Relaxed point defects in Sc4PdPt3O14 (R-3m)

Each is one defect in a periodic cell, named by the atoms that it adds and removes. Nearby atoms may have rearranged, and its site needn't be the most stable one. Unless it was free, the lattice is the bulk crystal's, which may come from another functional.

One O vacancy (O83Pd6Pt18Sc24), relaxed in r2SCAN:
131
Lattice="10.4282 2.0069 5.705 6.9521 -8.0276 -5.705 -10.4282 18.0621 0" pbc="T T T"
Pd 3.478 -2.009 -5.701
O 0.053 10.246 -3.598
O 8.882 -5.134 -3.453
O 6.941 -1.797 -3.363
O 1.534 0.894 -3.441
O 5.371 0.91 -3.399
O 3.464 4.244 -3.444
O -1.937 6.914 -3.429
O 1.904 6.917 -3.426
O -5.378 12.949 -3.404
Pt 3.476 -4.013 -2.856
Sc 6.952 -4.007 -2.852
Sc 3.471 2.01 -2.859
Pt 1.726 5.022 -2.862
Pt -3.478 8.03 -2.852
Sc -0.009 8.026 -2.875
Pt 3.466 8.018 -2.855
Pt -5.209 11.035 -2.851
Pt -1.704 11.028 -2.892
Pt 5.195 -0.981 -2.802
Pt 8.695 -1.013 -2.838
Pt 6.917 2.008 -2.803
O 8.909 -2.931 -2.304
O 3.432 -0.195 -2.319
O 1.561 3.111 -2.285
O 5.356 3.145 -2.319
O -0.009 5.819 -2.29
O -1.89 9.129 -2.322
O 1.914 9.125 -2.312
O -3.446 11.805 -2.293
O 5.013 -2.883 -2.244
O 10.457 -4.27 -0.919
O 1.494 -0.911 -0.903
O 8.488 -0.906 -0.877
O 12.373 -0.912 -0.885
O -0.024 1.784 -0.885
O -1.924 5.136 -0.874
O 1.914 5.148 -0.886
O 8.874 5.149 -0.887
O 5.005 5.18 -0.906
O -3.45 7.811 -0.87
O 3.462 7.833 -0.87
O -1.516 11.125 -0.903
O 1.514 11.15 -0.942
O 5.375 11.14 -0.869
O -5.4 11.158 -0.877
O -6.973 13.824 -0.884
O 5.261 -0.787 -0.762
O 6.782 1.85 -0.763
O 13.905 -4.019 -0.727
O 3.516 1.98 -0.674
O 10.405 2.007 -0.707
O -0.015 8.034 -0.716
O 6.931 8.038 -0.727
O -3.485 14.06 -0.723
Sc 3.302 -0.066 -0.084
Sc 5.18 3.191 -0.087
Sc 8.668 -2.958 -0.033
Sc 12.168 -3.02 -0.022
Sc 10.356 -0.015 -0.029
Sc 1.738 3.012 -0.004
Sc 8.657 3.01 0.006
Sc 12.154 3.008 -0.003
Sc -0.005 6.029 0.008
Pd 3.45 6.056 -0.008
Sc 6.966 6.054 -0.008
Sc -1.739 9.034 0
Sc 1.716 9.046 -0.01
Sc 5.189 9.038 -0.003
Sc 8.667 8.998 -0.006
Pd 0.007 12.032 -0.016
Sc 3.446 12.036 -0.026
Pd 6.91 12.039 -0.005
Sc -3.471 12.051 -0.009
Sc -5.233 15.076 0.004
Pd 6.81 0.075 0.164
O 10.433 -2.023 0.689
O 0.003 4.02 0.709
O 6.959 4.082 0.696
O -3.477 10.042 0.708
O 3.442 10.039 0.718
O -7.009 16.011 0.699
O 1.507 0.901 0.846
O 3.445 4.26 0.84
O -1.548 12.935 0.849
O 13.913 -1.789 0.871
O 8.465 0.906 0.888
O 12.35 0.891 0.853
O 10.419 4.24 0.865
O -1.925 6.901 0.919
O 1.904 6.932 0.873
O 5.007 6.933 0.871
O 8.876 6.916 0.871
O 0.018 10.253 0.912
O 6.926 10.256 0.877
O -5.415 12.942 0.865
O 1.555 12.915 0.863
O 5.386 12.937 0.875
O -3.51 16.289 0.888
O 5.056 2.847 2.102
O 10.412 0.191 2.257
O 8.865 2.915 2.279
O 6.951 6.245 2.274
O 1.53 8.922 2.348
O 5.385 8.932 2.305
O 3.473 12.245 2.304
O 1.935 14.934 2.262
O -1.918 14.966 2.254
Pt 5.29 0.952 2.696
Pt 12.14 0.992 2.816
Pt 3.501 3.977 2.806
Sc 6.95 4.016 2.826
Pt 10.419 4.018 2.844
Pt 5.214 7.022 2.847
Pt 1.733 13.042 2.848
Pt -1.747 13.07 2.814
Sc -0.012 16.055 2.826
Pt 8.691 1.01 2.85
Pt 8.684 7.029 2.852
Sc 3.452 10.035 2.864
O 12.334 -0.908 3.393
O 6.953 1.794 3.392
O 5.054 5.093 3.375
O 8.864 5.128 3.415
O 3.479 7.815 3.418
O 5.395 11.144 3.429
O -0.005 13.851 3.393
O -1.933 17.167 3.409
O 1.524 11.144 3.461
Sc 8.686 5.021 5.698
Pd 3.473 14.052 5.695
